Relaxed structures from a DFT study of As on Si's site at the C core of the basal 30° Shockley partial in SiC (P63mc)

They can include metastable forms and reference structures, such as a clean host or a free molecule. Learned potentials proposed many of the starting structures, and made any amorphous part.

The defect in the dipole's cell (AsC448Si447, charge +1), relaxed in r2SCAN:
896
Lattice="19.1785 -20.1684 -0.681 18.2296 20.1684 0.7312 0 0 12.3107" pbc="T T T"
Si 20.82 -2.2 0.133
C 15.393 -0.332 0.088
Si 11.864 0.272 0.077
C 17.27 -17.957 0.192
Si 20.833 -17.332 0.195
C 20.887 -15.442 0.249
C 20.897 -5.353 0.242
Si 19.107 -4.73 0.229
C 19.052 -2.834 0.159
C 24.432 -2.8 0.185
Si 15.497 -2.223 0.194
Si 26.209 -2.137 0.197
C 15.552 -15.434 0.286
Si 19.112 -14.809 0.26
C 19.141 -12.913 0.291
C 24.502 -12.926 0.314
Si 15.585 -12.29 0.325
Si 20.925 -12.289 0.291
C 15.593 -10.404 0.325
C 20.933 -10.398 0.303
Si 17.37 -9.774 0.302
Si 22.714 -9.762 0.323
C 17.363 -7.88 0.285
C 22.707 -7.861 0.317
Si 15.584 -7.265 0.299
Si 20.919 -7.245 0.284
C 15.563 -5.377 0.272
Si 13.785 -4.765 0.314
Si 24.474 -4.696 0.278
C 13.744 -2.865 0.278
Si 10.25 -2.331 0.345
C 13.806 -12.904 0.365
C 10.257 -10.391 0.428
C 26.288 -10.403 0.384
Si 12.037 -9.778 0.376
C 12.033 -7.894 0.357
Si 10.252 -7.292 0.419
Si 26.285 -7.21 0.392
C 10.248 -5.417 0.424
C 26.281 -5.299 0.359
Si 28.07 -9.766 0.451
C 28.067 -7.855 0.477
Si 8.477 -4.79 0.497
Si 29.895 -4.698 0.543
C 8.487 -2.907 0.536
C 31.673 -5.35 0.597
C 29.94 -2.801 0.604
Si 8.659 0.251 0.595
C 3.218 -2.845 0.666
Si 4.994 -2.223 0.652
Si 31.753 -2.191 0.69
C 5.072 -0.328 0.749
C 31.88 -0.297 0.837
Si 3.321 0.312 0.777
Si 35.42 0.321 0.838
Si 30.142 0.344 0.91
C 3.425 2.202 0.873
Si 7.046 2.79 0.939
C 8.848 2.114 0.988
C 30.202 2.243 1.025
Si 33.739 2.845 0.961
C 7.09 4.685 0.996
Si 5.301 5.34 0.964
Si 7.11 7.863 1.04
Si 28.48 2.971 1.142
Si 10.698 5.301 1.124
Si 32.017 5.374 1.07
C 10.69 7.213 1.124
C 28.49 4.827 1.163
Si 26.71 5.42 1.241
C 26.708 7.298 1.232
Si 12.472 7.857 1.207
Si 28.488 7.903 1.173
C 12.464 9.755 1.216
Si 24.926 10.397 1.228
C 24.928 12.28 1.224
Si 12.472 12.924 1.248
C 24.998 2.252 1.315
C 12.498 4.685 1.259
C 23.182 4.753 1.322
Si 16.081 5.353 1.329
Si 21.406 5.373 1.343
C 16.053 7.247 1.284
C 21.384 7.264 1.31
Si 17.829 7.878 1.305
Si 23.154 7.896 1.285
C 17.818 9.766 1.293
C 23.149 9.776 1.266
Si 14.249 10.392 1.262
Si 19.597 10.399 1.293
C 14.253 12.291 1.282
C 19.603 12.292 1.3
Si 17.827 12.916 1.308
Si 23.157 12.907 1.27
C 17.852 14.805 1.34
C 23.173 14.791 1.302
Si 16.08 15.439 1.339
Si 21.407 15.43 1.337
Si 25.074 0.353 1.437
C 14.341 2.19 1.423
C 19.706 2.215 1.428
Si 12.529 2.793 1.359
Si 17.922 2.839 1.428
Si 23.224 2.865 1.372
C 17.866 4.726 1.359
C 16.132 17.334 1.4
Si 17.921 17.964 1.417
C 23.342 -0.297 1.526
Si 19.809 0.321 1.535
C 18.002 19.859 1.495
C 18.059 -0.322 1.575
Si 14.457 0.301 1.604
C 19.931 -17.959 1.72
Si 18.165 -17.329 1.739
C 16.394 -2.847 1.732
C 21.73 -2.823 1.695
Si 18.153 -2.212 1.686
Si 23.502 -2.181 1.689
C 12.664 -0.355 1.698
C 18.215 -15.439 1.793
Si 16.446 -14.806 1.824
Si 21.791 -14.814 1.797
C 21.819 -12.916 1.828
Si 18.252 -12.291 1.835
C 18.261 -10.402 1.84
Si 20.039 -9.768 1.838
C 14.695 -7.882 1.847
C 20.031 -7.872 1.825
Si 18.249 -7.255 1.817
C 18.226 -5.365 1.78
C 23.582 -5.334 1.819
Si 16.444 -4.742 1.793
Si 21.783 -4.718 1.775
C 27.207 -2.721 1.816
Si 12.829 -2.241 1.811
C 16.471 -12.913 1.855
Si 12.924 -12.277 1.914
Si 23.605 -12.292 1.85
C 12.928 -10.398 1.907
C 23.61 -10.396 1.869
Si 14.703 -9.774 1.867
Si 25.393 -9.759 1.913
C 25.388 -7.848 1.92
Si 12.914 -7.271 1.884
Si 23.598 -7.23 1.861
C 12.895 -5.381 1.868
Si 11.114 -4.765 1.946
Si 27.191 -4.654 1.904
Si 9.364 -9.777 1.975
C 9.361 -7.9 1.963
Si 7.588 -7.279 2.023
Si 28.965 -7.223 2.034
C 7.597 -5.401 2.046
C 11.069 -2.834 1.954
C 28.975 -5.318 2.051
Si 5.836 -4.752 2.106
Si 7.662 -2.261 2.119
Si 29.052 -2.159 2.144
Si 32.581 -4.721 2.16
C 5.875 -2.857 2.164
C 32.632 -2.825 2.228
Si 2.345 -2.209 2.216
C 7.827 -0.368 2.195
Si 34.431 -2.201 2.267
C 2.419 -0.314 2.294
Si 0.665 0.319 2.316
Si 6.021 0.288 2.278
Si 27.636 0.55 2.348
C 34.521 -0.306 2.366
Si 32.762 0.33 2.402
C 6.125 2.174 2.445
Si 4.341 2.821 2.43
C 29.274 -0.293 2.455
C 32.845 2.22 2.496
C 4.394 4.713 2.487
Si 9.779 2.731 2.62
Si 31.092 2.861 2.566
C 9.791 4.646 2.625
C 31.125 4.75 2.615
Si 7.999 5.312 2.559
C 8.008 7.222 2.584
C 27.62 2.369 2.705
Si 29.37 5.418 2.695
C 29.377 7.296 2.704
Si 9.791 7.853 2.652
C 9.787 9.756 2.679
Si 11.569 10.395 2.746
Si 25.852 2.918 2.825
C 25.827 4.791 2.798
Si 13.398 5.334 2.8
Si 24.055 5.397 2.845
C 13.375 7.232 2.76
C 24.043 7.282 2.821
Si 15.155 7.869 2.811
Si 20.494 7.885 2.846
Si 25.818 7.902 2.777
C 15.144 9.76 2.807
C 20.485 9.77 2.83
C 25.815 9.777 2.759
Si 16.926 10.396 2.829
Si 22.262 10.402 2.81
C 11.569 12.301 2.772
C 16.931 12.291 2.843
C 22.267 12.29 2.812
Si 15.152 12.916 2.831
Si 20.494 12.914 2.839
C 11.607 2.135 2.895
C 22.356 2.23 2.93
C 15.192 4.714 2.868
C 20.527 4.736 2.894
Si 18.748 5.362 2.89
C 18.721 7.255 2.85
C 15.178 14.808 2.862
C 20.516 14.801 2.87
Si 18.747 15.436 2.888
C 18.794 17.33 2.946
C 26.054 -0.247 2.99
Si 22.448 0.335 3.046
C 17.039 2.206 2.975
Si 15.244 2.827 2.95
Si 20.579 2.848 2.952
C 15.405 -0.335 3.131
C 20.699 -0.312 3.093
Si 17.154 0.311 3.089
C 19.05 -2.834 3.239
Si 20.817 -2.199 3.213
C 17.27 -17.957 3.269
Si 20.834 -17.333 3.271
C 20.888 -15.442 3.326
Si 19.113 -14.809 3.337
C 15.564 -5.377 3.346
C 20.896 -5.354 3.321
Si 19.107 -4.73 3.308
C 13.744 -2.869 3.333
C 24.448 -2.787 3.261
Si 15.495 -2.225 3.258
Si 26.237 -2.117 3.281
Si 11.789 0.256 3.296
C 15.553 -15.434 3.363
C 13.807 -12.904 3.442
C 19.141 -12.914 3.368
C 24.5 -12.923 3.391
Si 15.585 -12.289 3.401
Si 20.925 -12.29 3.369
C 15.593 -10.404 3.4
C 20.932 -10.398 3.38
Si 17.37 -9.774 3.379
Si 22.714 -9.763 3.401
C 12.033 -7.893 3.434
C 17.363 -7.88 3.361
C 22.706 -7.862 3.395
Si 15.584 -7.265 3.376
Si 20.919 -7.245 3.362
C 26.283 -5.299 3.434
Si 13.785 -4.763 3.385
Si 24.48 -4.689 3.355
C 10.256 -10.39 3.506
C 26.288 -10.403 3.462
Si 12.037 -9.777 3.452
Si 28.07 -9.766 3.528
Si 10.252 -7.291 3.487
Si 26.285 -7.21 3.469
C 10.247 -5.417 3.493
C 28.067 -7.855 3.554
Si 8.474 -4.794 3.585
Si 29.893 -4.699 3.626
C 8.474 -2.918 3.647
Si 10.226 -2.32 3.599
C 31.672 -5.35 3.675
C 3.219 -2.844 3.738
C 29.936 -2.803 3.694
Si 4.996 -2.223 3.72
Si 31.748 -2.187 3.775
C 5.082 -0.327 3.792
Si 3.326 0.312 3.834
Si 8.591 0.263 3.841
C 31.86 -0.293 3.933
Si 35.422 0.321 3.916
C 3.427 2.202 3.948
Si 30.102 0.352 4.005
Si 7.032 2.805 4.022
Si 33.739 2.846 4.038
Si 5.297 5.345 4.042
C 8.812 2.139 4.085
C 30.205 2.241 4.11
C 7.082 4.696 4.075
Si 32.018 5.374 4.147
Si 7.11 7.863 4.117
C 10.217 -0.506 4.158
Si 28.475 2.928 4.229
C 28.486 4.803 4.245
Si 10.699 5.301 4.195
C 10.691 7.212 4.2
C 12.503 4.689 4.329
Si 26.712 5.414 4.319
C 26.709 7.295 4.31
Si 12.473 7.856 4.283
Si 28.487 7.905 4.251
C 12.465 9.754 4.294
C 23.149 9.776 4.343
Si 14.249 10.392 4.339
Si 24.926 10.398 4.305
C 24.928 12.281 4.3
Si 12.472 12.924 4.326
Si 23.157 12.908 4.346
C 24.998 2.262 4.39
Si 12.541 2.801 4.419
Si 23.225 2.866 4.447
C 17.865 4.725 4.437
C 23.182 4.754 4.399
Si 16.079 5.351 4.405
Si 21.406 5.374 4.42
C 16.052 7.246 4.362
C 21.384 7.265 4.387
Si 17.829 7.877 4.382
Si 23.154 7.896 4.362
C 17.817 9.765 4.37
Si 19.597 10.399 4.37
C 14.253 12.291 4.36
C 19.603 12.292 4.378
Si 17.827 12.915 4.386
C 17.852 14.805 4.418
C 23.173 14.792 4.374
Si 16.08 15.439 4.417
Si 21.408 15.431 4.412
Si 25.114 0.37 4.498
C 14.358 2.191 4.494
C 19.704 2.215 4.507
Si 17.92 2.837 4.504
C 16.132 17.333 4.478
Si 17.921 17.964 4.495
C 23.363 -0.289 4.587
Si 19.801 0.32 4.614
C 18.003 19.859 4.574
C 12.851 -0.37 4.748
C 18.042 -0.321 4.654
Si 14.541 0.299 4.66
C 19.933 -17.96 4.797
Si 18.166 -17.33 4.817
C 16.384 -2.844 4.811
C 21.734 -2.82 4.77
Si 18.147 -2.211 4.764
Si 23.507 -2.174 4.762
C 18.216 -15.44 4.871
Si 16.446 -14.806 4.902
Si 21.787 -14.81 4.875
C 16.471 -12.912 4.933
C 21.817 -12.914 4.906
Si 18.252 -12.29 4.912
Si 23.605 -12.292 4.929
C 18.26 -10.402 4.918
C 23.61 -10.396 4.947
Si 14.708 -9.779 4.945
Si 20.039 -9.769 4.916
C 14.706 -7.894 4.925
C 20.03 -7.872 4.902
Si 18.248 -7.254 4.894
Si 23.598 -7.23 4.937
C 12.928 -5.42 4.944
C 18.223 -5.364 4.858
C 23.583 -5.335 4.894
Si 16.439 -4.741 4.87
Si 21.786 -4.717 4.852
C 27.198 -2.731 4.897
Si 12.874 -2.267 4.879
Si 12.924 -12.276 4.991
C 12.929 -10.397 4.984
Si 25.393 -9.758 4.991
C 9.364 -7.891 5.041
C 25.389 -7.847 4.997
Si 12.931 -7.291 4.961
Si 11.154 -4.842 5.018
Si 27.189 -4.657 4.982
C 11.168 -3.009 5.022
Si 9.365 -9.773 5.053
Si 7.587 -7.28 5.101
Si 28.965 -7.224 5.112
C 7.589 -5.406 5.126
C 28.973 -5.321 5.13
Si 5.826 -4.758 5.184
Si 32.582 -4.723 5.237
C 5.842 -2.87 5.243
Si 7.598 -2.253 5.199
Si 29.022 -2.147 5.223
C 32.637 -2.828 5.303
Si 2.352 -2.209 5.294
Si 34.433 -2.201 5.343
C 7.613 -0.358 5.295
C 2.438 -0.314 5.37
C 34.527 -0.306 5.44
Si 0.673 0.318 5.393
Si 5.925 0.303 5.367
C 29.162 -0.262 5.516
Si 32.773 0.331 5.471
C 6.1 2.188 5.524
Si 4.33 2.833 5.509
C 32.849 2.221 5.573
Si 31.096 2.863 5.64
C 4.388 4.721 5.565
Si 8 5.314 5.635
Si 9.794 2.747 5.682
C 9.797 4.654 5.701
C 31.127 4.752 5.691
C 8.008 7.223 5.662
Si 9.792 7.852 5.729
C 27.591 2.373 5.779
Si 29.372 5.42 5.764
C 13.374 7.23 5.839
C 29.378 7.297 5.778
C 9.787 9.755 5.757
C 25.816 9.779 5.836
Si 11.569 10.395 5.823
C 11.569 12.3 5.85
C 10.24 -0.516 5.901
Si 25.838 2.929 5.9
C 15.19 4.713 5.948
C 25.822 4.798 5.878
Si 13.397 5.331 5.877
Si 24.052 5.4 5.923
C 18.721 7.255 5.928
C 24.042 7.284 5.899
Si 15.155 7.868 5.889
Si 20.495 7.885 5.924
Si 25.818 7.903 5.854
C 15.143 9.759 5.884
C 20.486 9.771 5.908
Si 16.926 10.395 5.907
Si 22.262 10.402 5.887
C 16.931 12.291 5.92
C 22.268 12.292 5.889
Si 15.152 12.916 5.908
Si 20.495 12.915 5.917
C 15.179 14.807 5.94
C 20.517 14.802 5.948
C 25.947 -0.285 6.046
C 11.638 2.156 5.952
C 22.36 2.23 6.007
Si 15.244 2.827 6.025
Si 20.581 2.848 6.029
C 20.528 4.736 5.971
Si 18.749 5.362 5.967
Si 18.749 15.436 5.966
C 18.798 17.331 6.023
Si 22.459 0.336 6.114
Si 27.59 0.554 6.142
C 17.037 2.206 6.057
C 15.399 -0.333 6.239
C 20.707 -0.311 6.166
Si 11.858 0.273 6.172
Si 17.154 0.312 6.185
C 17.27 -17.957 6.347
C 19.052 -2.834 6.314
C 24.432 -2.8 6.34
Si 15.498 -2.224 6.348
Si 20.82 -2.2 6.289
Si 20.832 -17.332 6.351
C 15.552 -15.434 6.441
C 20.887 -15.442 6.404
Si 19.112 -14.809 6.415
C 19.141 -12.913 6.446
Si 20.925 -12.289 6.447
C 17.363 -7.88 6.44
Si 20.919 -7.245 6.439
C 15.564 -5.377 6.427
C 20.897 -5.353 6.398
Si 19.108 -4.73 6.384
Si 24.474 -4.696 6.434
C 13.745 -2.866 6.428
Si 26.209 -2.137 6.352
C 13.806 -12.904 6.52
C 24.502 -12.926 6.469
Si 15.585 -12.29 6.48
C 15.593 -10.404 6.481
C 20.933 -10.398 6.458
C 26.288 -10.403 6.539
Si 12.037 -9.777 6.531
Si 17.37 -9.774 6.458
Si 22.714 -9.762 6.479
C 12.033 -7.893 6.512
C 22.707 -7.861 6.473
Si 15.584 -7.265 6.454
Si 26.285 -7.21 6.547
C 26.281 -5.299 6.514
Si 13.785 -4.765 6.465
Si 10.245 -2.322 6.49
C 10.257 -10.391 6.583
Si 28.07 -9.766 6.606
C 28.067 -7.855 6.632
Si 10.252 -7.29 6.573
C 10.248 -5.414 6.577
Si 8.476 -4.788 6.651
Si 29.895 -4.698 6.699
C 8.486 -2.907 6.692
Si 8.661 0.248 6.745
C 31.673 -5.35 6.752
C 3.219 -2.845 6.822
C 29.94 -2.801 6.759
Si 4.994 -2.223 6.806
Si 31.753 -2.191 6.845
C 5.073 -0.328 6.903
Si 3.321 0.312 6.932
C 31.88 -0.297 6.992
Si 35.42 0.321 6.993
C 3.425 2.202 7.029
Si 30.142 0.345 7.066
C 8.846 2.116 7.142
Si 7.042 2.791 7.091
Si 33.739 2.845 7.117
Si 5.3 5.34 7.119
C 30.202 2.243 7.181
C 7.089 4.686 7.15
Si 32.017 5.374 7.225
Si 7.11 7.863 7.195
Si 28.48 2.971 7.297
C 28.49 4.827 7.319
Si 10.697 5.303 7.274
C 10.69 7.212 7.279
Si 28.488 7.903 7.328
C 12.498 4.686 7.414
Si 26.71 5.42 7.396
C 16.053 7.247 7.439
C 26.708 7.298 7.387
Si 12.473 7.857 7.361
Si 23.154 7.896 7.44
C 12.465 9.754 7.371
C 17.818 9.766 7.448
C 23.149 9.776 7.421
Si 14.249 10.392 7.417
Si 19.597 10.399 7.448
Si 24.926 10.397 7.383
C 14.253 12.291 7.437
C 24.928 12.28 7.379
Si 12.472 12.924 7.403
Si 23.157 12.907 7.425
C 24.998 2.252 7.471
Si 12.542 2.8 7.484
Si 23.224 2.865 7.527
C 17.866 4.726 7.514
C 23.182 4.753 7.478
Si 16.081 5.353 7.482
Si 21.406 5.373 7.498
C 21.384 7.265 7.465
Si 17.83 7.878 7.46
C 19.603 12.292 7.455
Si 17.827 12.916 7.464
C 17.852 14.805 7.495
C 23.173 14.791 7.456
Si 16.08 15.439 7.494
Si 21.407 15.43 7.492
Si 25.074 0.353 7.592
C 14.345 2.19 7.577
C 19.706 2.216 7.584
Si 17.922 2.839 7.582
C 16.132 17.334 7.555
Si 17.921 17.964 7.572
C 18.06 -0.322 7.73
C 23.342 -0.297 7.682
Si 19.811 0.321 7.69
C 18.002 19.859 7.651
Si 18.155 -2.212 7.842
Si 23.502 -2.181 7.845
C 12.686 -0.373 7.81
Si 14.487 0.308 7.751
C 19.931 -17.959 7.876
Si 18.165 -17.329 7.894
C 18.215 -15.439 7.949
C 18.226 -5.365 7.936
Si 16.445 -4.743 7.948
Si 21.783 -4.718 7.931
C 16.395 -2.847 7.888
C 21.73 -2.822 7.85
Si 16.446 -14.806 7.979
Si 21.79 -14.814 7.953
C 16.471 -12.913 8.01
C 21.819 -12.916 7.984
Si 18.252 -12.291 7.99
Si 23.605 -12.292 8.006
C 18.261 -10.402 7.995
C 23.61 -10.396 8.024
Si 14.703 -9.774 8.022
Si 20.039 -9.768 7.994
C 14.695 -7.881 8.002
C 20.031 -7.872 7.98
Si 12.914 -7.272 8.039
Si 18.249 -7.255 7.972
Si 23.598 -7.23 8.016
C 12.895 -5.38 8.022
C 23.582 -5.334 7.975
C 27.207 -2.721 7.971
Si 12.834 -2.269 7.958
Si 12.924 -12.277 8.069
C 12.928 -10.398 8.062
Si 9.364 -9.777 8.13
Si 25.393 -9.759 8.069
C 9.361 -7.9 8.117
C 25.388 -7.848 8.075
Si 11.112 -4.77 8.099
Si 27.191 -4.654 8.059
C 11.067 -2.831 8.108
Si 7.587 -7.28 8.177
Si 28.965 -7.223 8.189
C 7.596 -5.402 8.2
C 28.975 -5.318 8.206
Si 5.835 -4.753 8.261
Si 32.581 -4.721 8.315
C 5.875 -2.857 8.319
Si 7.66 -2.264 8.271
Si 29.052 -2.159 8.299
C 32.632 -2.825 8.383
Si 2.345 -2.209 8.371
Si 34.431 -2.201 8.422
C 7.827 -0.369 8.351
C 2.419 -0.314 8.449
Si 6.016 0.287 8.431
C 34.521 -0.306 8.521
Si 0.665 0.319 8.471
Si 27.636 0.55 8.503
C 29.274 -0.293 8.61
Si 32.762 0.33 8.557
C 6.125 2.174 8.599
Si 4.339 2.821 8.585
C 4.394 4.713 8.643
C 32.845 2.22 8.651
Si 31.092 2.861 8.722
Si 7.995 5.315 8.713
C 8.008 7.223 8.74
Si 9.751 2.745 8.764
C 9.792 4.649 8.78
C 31.125 4.75 8.77
Si 29.37 5.418 8.85
Si 9.792 7.853 8.808
C 9.787 9.756 8.835
C 27.62 2.369 8.861
C 13.375 7.232 8.916
C 29.377 7.296 8.859
Si 25.818 7.902 8.933
C 25.815 9.777 8.914
Si 11.569 10.395 8.901
C 11.569 12.301 8.927
Si 25.852 2.918 8.98
C 15.192 4.715 9.023
C 20.527 4.736 9.049
C 25.827 4.791 8.953
Si 13.4 5.336 8.955
Si 18.748 5.362 9.045
Si 24.055 5.397 9
C 18.721 7.255 9.006
C 24.043 7.282 8.976
Si 15.156 7.869 8.966
Si 20.494 7.885 9.002
C 15.144 9.76 8.962
C 20.485 9.77 8.985
Si 16.926 10.396 8.984
Si 22.262 10.402 8.965
C 16.931 12.291 8.998
C 22.267 12.29 8.967
Si 15.152 12.916 8.986
Si 20.494 12.914 8.995
C 15.178 14.808 9.018
C 20.516 14.801 9.026
Si 18.747 15.436 9.043
C 26.054 -0.247 9.145
C 11.613 2.187 9.054
C 17.038 2.206 9.131
C 22.356 2.23 9.086
Si 15.247 2.832 9.106
Si 20.579 2.848 9.108
C 18.794 17.33 9.101
C 20.699 -0.311 9.248
Si 17.159 0.312 9.245
Si 22.448 0.335 9.202
C 15.405 -0.334 9.288
C 17.27 -17.957 9.424
Si 20.834 -17.333 9.426
C 19.051 -2.834 9.395
C 24.448 -2.787 9.417
Si 15.499 -2.227 9.414
Si 20.817 -2.2 9.369
Si 26.237 -2.117 9.436
As 11.78 0.254 9.441
C 15.553 -15.434 9.518
C 20.888 -15.442 9.482
Si 19.113 -14.809 9.492
C 19.141 -12.914 9.524
C 24.5 -12.924 9.547
Si 20.925 -12.29 9.524
C 20.932 -10.398 9.535
Si 17.37 -9.774 9.535
C 17.363 -7.88 9.516
Si 15.585 -7.266 9.532
Si 20.919 -7.245 9.518
C 15.565 -5.377 9.502
C 20.896 -5.354 9.477
Si 13.786 -4.77 9.54
Si 19.107 -4.73 9.464
Si 24.48 -4.689 9.511
C 13.745 -2.87 9.488
C 13.807 -12.904 9.597
Si 15.585 -12.29 9.556
C 15.593 -10.404 9.555
C 26.288 -10.403 9.617
Si 12.037 -9.778 9.607
Si 22.714 -9.763 9.557
C 12.033 -7.894 9.589
C 22.706 -7.862 9.551
Si 10.251 -7.293 9.641
Si 26.285 -7.21 9.624
C 10.246 -5.418 9.649
C 26.283 -5.299 9.59
C 10.256 -10.39 9.661
Si 28.07 -9.766 9.683
C 28.067 -7.855 9.709
Si 8.47 -4.801 9.741
C 31.672 -5.35 9.83
Si 29.893 -4.699 9.781
C 8.468 -2.923 9.803
C 29.936 -2.803 9.849
Si 10.221 -2.359 9.755
C 3.219 -2.845 9.893
Si 4.995 -2.223 9.875
Si 31.748 -2.187 9.93
C 5.082 -0.327 9.948
Si 3.325 0.312 9.99
Si 8.562 0.269 9.994
C 31.86 -0.293 10.088
Si 35.422 0.321 10.071
C 3.427 2.202 10.103
Si 30.102 0.353 10.161
C 8.816 2.136 10.238
Si 7.028 2.806 10.178
Si 33.739 2.846 10.194
C 7.083 4.694 10.23
Si 5.296 5.345 10.198
C 30.205 2.241 10.265
Si 32.018 5.374 10.302
Si 7.11 7.863 10.274
C 10.167 -0.55 10.37
Si 28.475 2.928 10.384
C 28.486 4.803 10.4
Si 10.698 5.305 10.354
C 10.691 7.213 10.355
Si 12.473 7.857 10.439
Si 28.487 7.905 10.406
C 12.465 9.754 10.449
C 24.998 2.262 10.545
C 12.504 4.697 10.487
Si 26.712 5.414 10.474
C 16.052 7.246 10.517
C 21.384 7.265 10.542
C 26.709 7.295 10.465
Si 17.829 7.878 10.538
Si 23.154 7.896 10.517
C 17.818 9.765 10.526
C 23.149 9.776 10.499
Si 14.249 10.392 10.495
Si 19.597 10.399 10.526
Si 24.926 10.398 10.46
C 14.253 12.291 10.515
C 19.603 12.292 10.533
C 24.928 12.281 10.455
Si 12.472 12.924 10.481
Si 17.827 12.915 10.542
Si 23.157 12.907 10.501
C 23.173 14.792 10.529
Si 12.554 2.822 10.604
Si 23.225 2.866 10.602
C 17.864 4.725 10.592
C 23.182 4.754 10.555
Si 16.08 5.352 10.562
Si 21.406 5.374 10.575
C 17.852 14.805 10.573
Si 16.08 15.439 10.572
Si 21.407 15.43 10.568
C 16.132 17.334 10.633
C 23.363 -0.289 10.742
Si 25.114 0.37 10.653
C 14.358 2.193 10.65
C 19.704 2.215 10.662
Si 17.919 2.837 10.662
Si 17.921 17.964 10.65
C 18.003 19.859 10.73
C 18.041 -0.321 10.811
Si 14.56 0.307 10.821
Si 19.801 0.32 10.77
C 21.734 -2.82 10.925
Si 18.147 -2.211 10.92
Si 23.507 -2.174 10.917
C 12.863 -0.374 10.938
C 19.933 -17.96 10.953
Si 18.166 -17.33 10.972
C 18.216 -15.44 11.026
Si 21.788 -14.81 11.031
Si 18.248 -7.255 11.05
C 18.223 -5.364 11.014
C 23.583 -5.335 11.049
Si 16.439 -4.741 11.027
Si 21.786 -4.717 11.007
C 16.384 -2.843 10.967
Si 12.876 -2.296 11.04
Si 16.446 -14.806 11.057
C 16.471 -12.912 11.088
C 21.818 -12.914 11.062
Si 12.924 -12.276 11.146
Si 18.252 -12.29 11.068
Si 23.605 -12.293 11.084
C 12.929 -10.397 11.14
C 18.26 -10.402 11.073
C 23.61 -10.396 11.102
Si 14.708 -9.78 11.1
Si 20.039 -9.769 11.071
Si 25.394 -9.758 11.147
C 14.706 -7.895 11.08
C 20.03 -7.872 11.058
Si 12.931 -7.293 11.117
Si 23.598 -7.23 11.092
C 12.929 -5.422 11.101
Si 27.189 -4.657 11.137
C 27.198 -2.731 11.052
Si 9.365 -9.774 11.209
C 9.364 -7.892 11.197
C 25.389 -7.847 11.153
Si 11.154 -4.852 11.177
C 11.167 -3.019 11.18
Si 7.586 -7.282 11.258
Si 28.965 -7.224 11.267
C 7.588 -5.407 11.283
C 28.973 -5.321 11.285
Si 5.824 -4.759 11.34
Si 32.582 -4.723 11.392
C 5.841 -2.871 11.399
Si 7.595 -2.257 11.358
Si 2.352 -2.209 11.449
Si 29.022 -2.147 11.378
C 32.637 -2.828 11.459
Si 34.433 -2.201 11.498
C 7.611 -0.359 11.454
C 2.437 -0.314 11.525
Si 0.673 0.318 11.549
Si 5.921 0.303 11.525
C 34.527 -0.306 11.596
Si 32.773 0.331 11.626
C 29.162 -0.262 11.671
C 6.101 2.187 11.68
C 32.849 2.221 11.728
Si 4.33 2.833 11.665
C 4.388 4.721 11.721
Si 9.796 2.747 11.845
Si 31.096 2.863 11.796
C 31.127 4.752 11.847
Si 8 5.314 11.792
C 8.008 7.222 11.818
C 27.591 2.373 11.934
C 9.797 4.653 11.857
Si 29.372 5.42 11.919
C 29.377 7.297 11.933
Si 9.792 7.852 11.886
C 9.787 9.756 11.912
C 10.248 -0.522 12.046
C 25.822 4.798 12.033
Si 13.397 5.335 12.041
C 13.375 7.232 11.995
Si 15.156 7.869 12.044
Si 25.818 7.903 12.009
C 15.144 9.76 12.04
C 25.816 9.779 11.992
Si 11.569 10.395 11.979
Si 22.262 10.402 12.043
C 11.569 12.3 12.005
C 22.268 12.292 12.044
C 11.639 2.153 12.111
Si 25.838 2.929 12.055
C 15.19 4.714 12.104
C 20.528 4.736 12.126
Si 18.749 5.362 12.123
Si 24.052 5.4 12.078
C 18.721 7.255 12.083
C 24.042 7.284 12.054
Si 20.495 7.885 12.079
C 20.486 9.771 12.063
Si 16.926 10.395 12.062
C 16.931 12.291 12.075
Si 15.153 12.916 12.064
Si 20.495 12.915 12.072
C 15.179 14.807 12.095
C 20.517 14.802 12.103
Si 18.749 15.436 12.121
C 25.947 -0.285 12.202
C 17.035 2.206 12.213
C 22.36 2.23 12.163
Si 15.242 2.828 12.191
Si 20.581 2.848 12.185
C 18.797 17.331 12.179
C 20.707 -0.312 12.321
Si 17.151 0.312 12.343
Si 22.459 0.336 12.269
Si 27.59 0.554 12.297
